Relaxed point defects in ZrAg (P4/nmm)

Each is one defect in a periodic cell, named by the atoms that it adds and removes. Nearby atoms may have rearranged, and its site needn't be the most stable one. Unless it was free, the lattice is the bulk crystal's, which may come from another functional.

One interstitial O atom (Ag24OZr24), relaxed in r2SCAN with the lattice free:
49
Lattice="6.9748 0 6.6223 6.9748 0 -6.6223 0 10.4832 0" pbc="T T T"
Zr 7.867 4.368 -5.678
Zr 7.867 7.861 -5.678
Zr 7.786 0.873 -5.612
Ag 6.101 2.66 -4.053
Ag 6.126 6.115 -4.08
Ag 9.593 6.115 -4.055
Ag 6.101 9.57 -4.053
Ag 9.593 2.662 -3.996
Ag 9.593 9.567 -3.996
Ag 4.404 0.873 -2.628
Ag 7.851 0.873 -2.559
Ag 4.379 4.404 -2.587
Ag 4.379 7.825 -2.587
Ag 7.836 4.382 -2.547
Ag 7.836 7.847 -2.547
Zr 6.102 2.621 -0.956
Zr 2.619 2.678 -1.021
Zr 2.619 6.115 -0.979
Zr 9.593 6.115 -0.953
Zr 2.619 9.551 -1.021
Zr 6.102 9.608 -0.956
Zr 9.593 2.623 -0.942
Zr 6.098 6.115 -0.949
Zr 9.593 9.607 -0.942
O 2.619 0.873 -0.003
Zr 7.852 0.873 0.949
Zr 11.335 0.873 0.949
Zr 4.345 4.368 0.944
Zr 7.843 4.372 0.948
Zr 11.344 4.372 0.948
Zr 4.345 7.861 0.944
Zr 7.843 7.857 0.948
Zr 11.344 7.857 0.948
Zr 4.426 0.873 1.011
Ag 6.086 6.115 2.543
Ag 9.593 6.115 2.536
Ag 9.593 2.631 2.555
Ag 6.111 2.66 2.569
Ag 6.111 9.57 2.569
Ag 9.593 9.598 2.555
Ag 7.808 0.873 3.994
Ag 7.833 4.404 4.035
Ag 7.833 7.825 4.035
Ag 4.362 0.873 4.064
Ag 4.376 4.382 4.075
Ag 4.376 7.847 4.075
Zr 6.11 2.621 5.666
Zr 6.114 6.115 5.674
Zr 6.11 9.608 5.666
